Relaxed structures from a DFT study of Zn on Si's site next to interstitial Cu in Si (Fd-3m)

They can include metastable forms, forms that only their symmetry keeps from distorting, and reference structures, such as a clean host or a free molecule. Many lattices were held, and may come from another functional. Learned potentials proposed many of the starting structures, and made any amorphous part.

A supercell with the defect (1 Cu, 215 Si and 1 Zn atoms, charge +1, net moment 2 μB), relaxed in HSE06:
217
Lattice="16.3327 0 0 0 0 16.3327 0 -16.3327 0" pbc="T T T"
Si 0.679 -15.651 0.679
Si 6.122 -15.655 0.683
Si 11.563 -15.664 0.692
Si 3.398 -12.933 0.682
Si 8.84 -12.937 0.69
Si 14.288 -12.931 0.678
Si 0.678 -10.21 0.677
Si 6.113 -10.214 0.692
Si 11.565 -10.212 0.68
Si 3.404 -7.485 0.677
Si 8.846 -7.489 0.678
Si 14.288 -7.489 0.678
Si 0.682 -4.763 0.675
Si 6.126 -4.765 0.679
Si 11.567 -4.766 0.677
Si 3.403 -2.042 0.68
Si 8.844 -2.046 0.682
Si 14.292 -2.04 0.677
Si 4.762 -14.292 2.043
Si 10.204 -14.296 2.047
Si 15.651 -14.289 2.039
Si 2.039 -11.568 2.04
Si 7.481 -11.573 2.047
Si 12.928 -11.57 2.04
Si 4.762 -8.847 2.043
Si 10.206 -8.849 2.04
Si 15.653 -8.846 2.037
Si 2.045 -6.121 2.034
Si 7.488 -6.126 2.039
Si 12.931 -6.124 2.037
Si 4.766 -3.403 2.039
Si 10.208 -3.405 2.041
Si 15.656 -3.399 2.034
Si 2.042 -0.678 2.039
Si 7.485 -0.682 2.043
Si 12.93 -0.682 2.043
Si 3.403 -15.652 3.402
Si 8.844 -15.654 3.407
Si 14.293 -15.649 3.401
Si 0.681 -12.932 3.399
Si 6.123 -12.933 3.407
Si 11.567 -12.931 3.401
Si 3.411 -10.212 3.394
Si 8.845 -10.21 3.401
Si 14.291 -10.207 3.396
Si 0.685 -7.484 3.39
Si 6.128 -7.485 3.401
Si 11.57 -7.485 3.396
Si 3.406 -4.762 3.398
Si 8.845 -4.763 3.399
Si 14.293 -4.759 3.39
Si 0.682 -2.038 3.398
Si 6.125 -2.042 3.402
Si 11.565 -2.034 3.395
Si 2.065 -8.835 4.74
Si 15.668 -6.108 4.747
Si 12.942 -3.38 4.741
Si 2.041 -14.288 4.764
Si 7.486 -14.291 4.768
Si 12.926 -14.29 4.764
Si 4.764 -11.569 4.766
Si 10.204 -11.573 4.76
Si 15.645 -11.571 4.758
Si 7.487 -8.851 4.764
Si 12.928 -8.849 4.757
Si 4.771 -6.121 4.76
Si 10.206 -6.132 4.758
Si 2.05 -3.395 4.755
Si 7.489 -3.403 4.764
Si 4.766 -0.678 4.764
Si 10.208 -0.68 4.766
Si 15.656 -0.673 4.76
Si 6.126 -15.651 6.126
Si 0.682 -15.647 6.123
Si 11.567 -15.649 6.127
Si 3.406 -12.932 6.124
Si 8.848 -12.929 6.129
Si 14.29 -12.93 6.128
Si 0.732 -10.231 6.073
Si 6.128 -10.21 6.127
Si 11.568 -10.209 6.116
Si 3.414 -7.484 6.12
Si 8.848 -7.487 6.128
Si 14.301 -7.475 6.091
Si 0.69 -4.754 6.115
Si 6.13 -4.763 6.123
Si 11.546 -4.713 6.074
Si 3.406 -2.038 6.123
Si 8.845 -2.039 6.124
Si 14.293 -2.03 6.12
Si 15.714 -8.854 7.423
Si 12.923 -6.063 7.424
Si 4.766 -14.289 7.487
Si 10.21 -14.287 7.49
Si 15.648 -14.289 7.489
Si 2.047 -11.571 7.492
Si 7.49 -11.567 7.49
Si 12.917 -11.559 7.49
Si 10.218 -8.86 7.491
Si 4.768 -8.846 7.485
Si 2.058 -6.109 7.469
Si 7.488 -6.129 7.49
Si 4.771 -3.399 7.482
Si 10.206 -3.397 7.493
Si 15.668 -3.386 7.469
Si 2.045 -0.673 7.482
Si 7.488 -0.678 7.487
Si 12.931 -0.676 7.485
Si 8.846 -15.65 8.85
Si 3.404 -15.649 8.845
Si 14.288 -15.65 8.849
Si 0.677 -12.93 8.847
Si 6.127 -12.931 8.85
Si 3.409 -10.207 8.846
Si 14.36 -10.218 8.778
Si 0.713 -7.475 8.836
Si 6.127 -7.489 8.85
Si 11.559 -7.418 8.78
Si 3.414 -4.759 8.844
Si 8.847 -4.767 8.847
Si 14.301 -4.73 8.836
Si 0.685 -2.03 8.844
Si 6.128 -2.04 8.845
Si 11.57 -2.035 8.846
Si 11.563 -12.924 8.864
Si 8.853 -10.214 8.864
Cu 14.121 -7.658 9.02
Si 2.042 -14.29 10.212
Si 7.463 -14.314 10.212
Si 12.927 -14.292 10.211
Si 4.765 -11.57 10.21
Si 10.16 -11.617 10.236
Si 15.647 -11.559 10.22
Si 7.485 -8.851 10.211
Si 2.048 -8.849 10.21
Si 4.768 -6.124 10.207
Si 10.217 -6.129 10.221
Si 15.713 -6.063 10.215
Si 2.064 -3.38 10.196
Si 7.487 -3.403 10.212
Si 12.927 -3.396 10.21
Si 4.762 -0.682 10.208
Si 10.206 -0.679 10.21
Si 15.653 -0.676 10.207
Zn 12.766 -9.009 10.37
Si 6.113 -15.664 11.574
Si 11.565 -15.652 11.573
Si 0.678 -15.649 11.57
Si 8.809 -12.968 11.581
Si 3.404 -12.931 11.57
Si 14.274 -12.924 11.575
Si 0.689 -10.208 11.569
Si 6.125 -10.212 11.573
Si 3.409 -7.486 11.568
Si 8.853 -7.503 11.575
Si 14.358 -7.417 11.579
Si 6.127 -4.766 11.57
Si 11.568 -4.755 11.569
Si 0.731 -4.713 11.591
Si 3.41 -2.034 11.573
Si 8.845 -2.04 11.57
Si 14.291 -2.035 11.568
Si 11.455 -10.321 11.682
Si 4.758 -14.296 12.934
Si 10.198 -14.303 12.94
Si 15.647 -14.287 12.928
Si 2.044 -11.572 12.933
Si 7.474 -11.579 12.94
Si 15.647 -8.86 12.92
Si 4.765 -8.849 12.931
Si 2.047 -6.132 12.932
Si 7.49 -6.13 12.928
Si 12.917 -6.129 12.92
Si 4.764 -3.405 12.929
Si 10.204 -3.399 12.934
Si 15.645 -3.397 12.932
Si 2.039 -0.68 12.929
Si 7.481 -0.686 12.934
Si 12.927 -0.679 12.931
Si 12.901 -11.617 12.978
Si 10.16 -8.875 12.978
Si 3.398 -15.654 14.293
Si 8.84 -15.662 14.298
Si 14.288 -15.65 14.291
Si 11.557 -12.968 14.329
Si 0.676 -12.929 14.29
Si 6.115 -12.937 14.298
Si 3.403 -10.209 14.292
Si 8.809 -10.22 14.329
Si 14.274 -10.214 14.285
Si 0.676 -7.487 14.29
Si 6.127 -7.489 14.291
Si 11.563 -7.503 14.285
Si 3.406 -4.763 14.293
Si 8.848 -4.768 14.29
Si 14.29 -4.767 14.29
Si 0.681 -2.039 14.293
Si 6.123 -2.046 14.293
Si 11.567 -2.04 14.292
Si 15.647 -11.567 15.648
Si 4.766 -6.127 15.65
Si 10.21 -6.129 15.648
Si 2.041 -3.403 15.649
Si 15.651 -0.678 15.65
Si 2.038 -14.291 15.652
Si 7.482 -14.295 15.656
Si 12.926 -14.314 15.674
Si 4.758 -11.573 15.657
Si 10.198 -11.579 15.664
Si 2.041 -8.851 15.65
Si 7.463 -8.851 15.674
Si 12.926 -8.85 15.653
Si 15.648 -6.129 15.65
Si 7.486 -3.407 15.652
Si 12.926 -3.403 15.651
Si 4.762 -0.682 15.652
Si 10.204 -0.686 15.657

A supercell with the defect (1 Cu, 215 Si and 1 Zn atoms, charge +1), relaxed in HSE06:
217
Lattice="16.3327 0 0 0 0 16.3327 0 -16.3327 0" pbc="T T T"
Si 0.68 -15.653 0.681
Si 6.126 -15.654 0.683
Si 11.568 -15.663 0.691
Si 3.401 -12.934 0.686
Si 8.848 -12.935 0.688
Si 14.29 -12.933 0.683
Si 0.684 -10.213 0.685
Si 6.121 -10.214 0.691
Si 11.565 -10.212 0.682
Si 3.414 -7.484 0.685
Si 8.844 -7.489 0.678
Si 14.287 -7.49 0.681
Si 0.678 -4.764 0.674
Si 6.131 -4.763 0.68
Si 11.567 -4.769 0.674
Si 3.404 -2.042 0.68
Si 8.848 -2.044 0.679
Si 14.292 -2.048 0.672
Si 4.764 -14.291 2.045
Si 10.209 -14.294 2.048
Si 15.649 -14.29 2.044
Si 2.041 -11.57 2.048
Si 7.487 -11.571 2.046
Si 12.93 -11.57 2.041
Si 4.767 -8.846 2.042
Si 10.205 -8.847 2.039
Si 15.654 -8.848 2.039
Si 2.043 -6.123 2.033
Si 7.49 -6.123 2.04
Si 12.928 -6.124 2.037
Si 4.765 -3.401 2.038
Si 10.209 -3.402 2.038
Si 15.652 -3.401 2.035
Si 2.04 -0.678 2.039
Si 7.486 -0.681 2.042
Si 12.928 -0.682 2.043
Si 3.404 -15.651 3.403
Si 8.848 -15.651 3.405
Si 14.292 -15.644 3.409
Si 0.682 -12.933 3.407
Si 6.129 -12.931 3.405
Si 11.569 -12.924 3.407
Si 3.418 -10.214 3.395
Si 8.846 -10.204 3.404
Si 14.289 -10.204 3.398
Si 0.683 -7.483 3.392
Si 6.123 -7.481 3.395
Si 11.561 -7.48 3.396
Si 3.4 -4.759 3.395
Si 8.85 -4.761 3.399
Si 14.288 -4.756 3.392
Si 0.678 -2.035 3.396
Si 6.126 -2.04 3.401
Si 11.568 -2.035 3.396
Si 2.07 -8.831 4.739
Si 15.657 -6.113 4.745
Si 12.932 -3.385 4.747
Si 2.041 -14.29 4.768
Si 7.489 -14.289 4.767
Si 12.924 -14.276 4.778
Si 4.77 -11.568 4.767
Si 10.206 -11.562 4.768
Si 15.642 -11.565 4.767
Si 7.475 -8.842 4.752
Si 12.921 -8.843 4.751
Si 4.766 -6.114 4.753
Si 10.206 -6.12 4.762
Si 2.043 -3.391 4.753
Si 7.489 -3.397 4.759
Si 4.765 -0.677 4.763
Si 10.209 -0.676 4.763
Si 15.651 -0.674 4.763
Si 6.131 -15.652 6.124
Si 0.678 -15.646 6.126
Si 11.567 -15.646 6.13
Si 3.418 -12.939 6.123
Si 8.849 -12.924 6.13
Si 0.764 -10.25 6.074
Si 6.132 -10.206 6.126
Si 11.55 -10.174 6.127
Si 3.418 -7.48 6.117
Si 8.825 -7.477 6.108
Si 14.283 -7.468 6.091
Si 6.122 -4.754 6.115
Si 0.674 -4.746 6.107
Si 11.574 -4.737 6.098
Si 3.4 -2.033 6.12
Si 8.85 -2.038 6.122
Si 14.288 -2.031 6.118
Si 14.29 -12.905 6.155
Si 15.708 -8.862 7.372
Si 4.773 -14.293 7.489
Si 10.206 -14.285 7.493
Si 15.647 -14.287 7.498
Si 2.065 -11.585 7.503
Si 7.493 -11.562 7.494
Si 12.879 -11.53 7.517
Si 4.771 -8.842 7.484
Si 10.18 -8.809 7.476
Si 2.055 -6.091 7.453
Si 7.475 -6.115 7.476
Si 12.916 -6.099 7.459
Si 4.766 -3.391 7.476
Si 10.206 -3.401 7.481
Si 15.657 -3.385 7.476
Si 2.042 -0.672 7.485
Si 7.49 -0.679 7.484
Si 12.928 -0.676 7.486
Si 3.413 -15.656 8.846
Si 6.131 -12.929 8.849
Si 14.435 -10.293 8.779
Si 3.421 -10.207 8.849
Si 0.738 -7.467 8.83
Si 6.131 -7.484 8.845
Si 11.561 -7.445 8.801
Si 3.418 -4.756 8.842
Si 8.826 -4.749 8.839
Si 14.283 -4.732 8.831
Si 0.683 -2.032 8.845
Si 6.123 -2.034 8.843
Si 11.561 -2.035 8.841
Si 14.287 -15.653 8.852
Si 8.844 -15.649 8.85
Si 0.709 -12.959 8.854
Si 11.552 -12.925 8.879
Si 8.86 -10.2 8.856
Cu 14.673 -8.008 9.364
Si 2.061 -14.307 10.22
Si 7.47 -14.306 10.213
Si 12.929 -14.292 10.214
Si 4.771 -11.572 10.214
Si 10.168 -11.591 10.245
Si 15.689 -11.604 10.232
Si 2.055 -8.849 10.211
Si 7.486 -8.848 10.209
Si 4.771 -6.123 10.204
Si 10.183 -6.118 10.17
Si 15.704 -6.015 10.227
Si 2.07 -3.378 10.193
Si 7.476 -3.392 10.203
Si 12.921 -3.39 10.204
Si 4.767 -0.68 10.208
Si 10.205 -0.677 10.208
Si 15.654 -0.678 10.209
Zn 12.677 -8.907 10.27
Si 11.551 -4.769 11.534
Si 0.683 -15.657 11.574
Si 6.122 -15.662 11.575
Si 11.565 -15.653 11.573
Si 8.819 -12.956 11.58
Si 3.415 -12.937 11.575
Si 14.284 -12.938 11.584
Si 0.707 -10.214 11.577
Si 6.132 -10.212 11.573
Si 3.421 -7.487 11.569
Si 8.861 -7.496 11.561
Si 6.132 -4.765 11.567
Si 0.763 -4.714 11.61
Si 3.418 -2.033 11.575
Si 8.847 -2.043 11.565
Si 14.289 -2.038 11.565
Si 11.516 -10.301 11.664
Si 14.43 -7.429 11.651
Si 4.766 -14.301 12.938
Si 10.204 -14.297 12.938
Si 15.655 -14.296 12.934
Si 2.058 -11.578 12.939
Si 7.476 -11.58 12.942
Si 4.772 -8.853 12.933
Si 12.88 -6.159 12.89
Si 2.065 -6.142 12.946
Si 7.493 -6.133 12.922
Si 4.771 -3.405 12.93
Si 10.207 -3.408 12.923
Si 15.642 -3.406 12.926
Si 2.041 -0.687 12.932
Si 7.488 -0.685 12.932
Si 12.93 -0.681 12.931
Si 12.915 -11.612 12.975
Si 10.166 -8.883 12.955
Si 15.692 -8.869 12.969
Si 3.401 -15.658 14.295
Si 8.848 -15.66 14.295
Si 14.29 -15.654 14.294
Si 11.568 -12.964 14.325
Si 0.682 -12.932 14.293
Si 6.122 -12.94 14.301
Si 3.415 -10.213 14.298
Si 8.818 -10.219 14.319
Si 14.285 -10.222 14.3
Si 0.711 -7.492 14.322
Si 6.131 -7.488 14.29
Si 11.552 -7.517 14.286
Si 3.418 -4.761 14.3
Si 8.85 -4.77 14.285
Si 14.289 -4.796 14.265
Si 0.682 -2.046 14.294
Si 6.129 -2.044 14.293
Si 11.569 -2.047 14.284
Si 10.206 -6.131 15.647
Si 15.648 -6.137 15.648
Si 7.489 -3.406 15.65
Si 12.924 -3.417 15.637
Si 2.04 -14.293 15.654
Si 7.489 -14.297 15.658
Si 12.929 -14.312 15.673
Si 4.766 -11.576 15.662
Si 10.204 -11.577 15.659
Si 15.655 -11.573 15.657
Si 2.063 -8.858 15.67
Si 7.469 -8.851 15.668
Si 12.929 -8.853 15.654
Si 4.773 -6.127 15.654
Si 2.041 -3.407 15.651
Si 4.764 -0.683 15.653
Si 10.209 -0.687 15.654
Si 15.649 -0.683 15.65
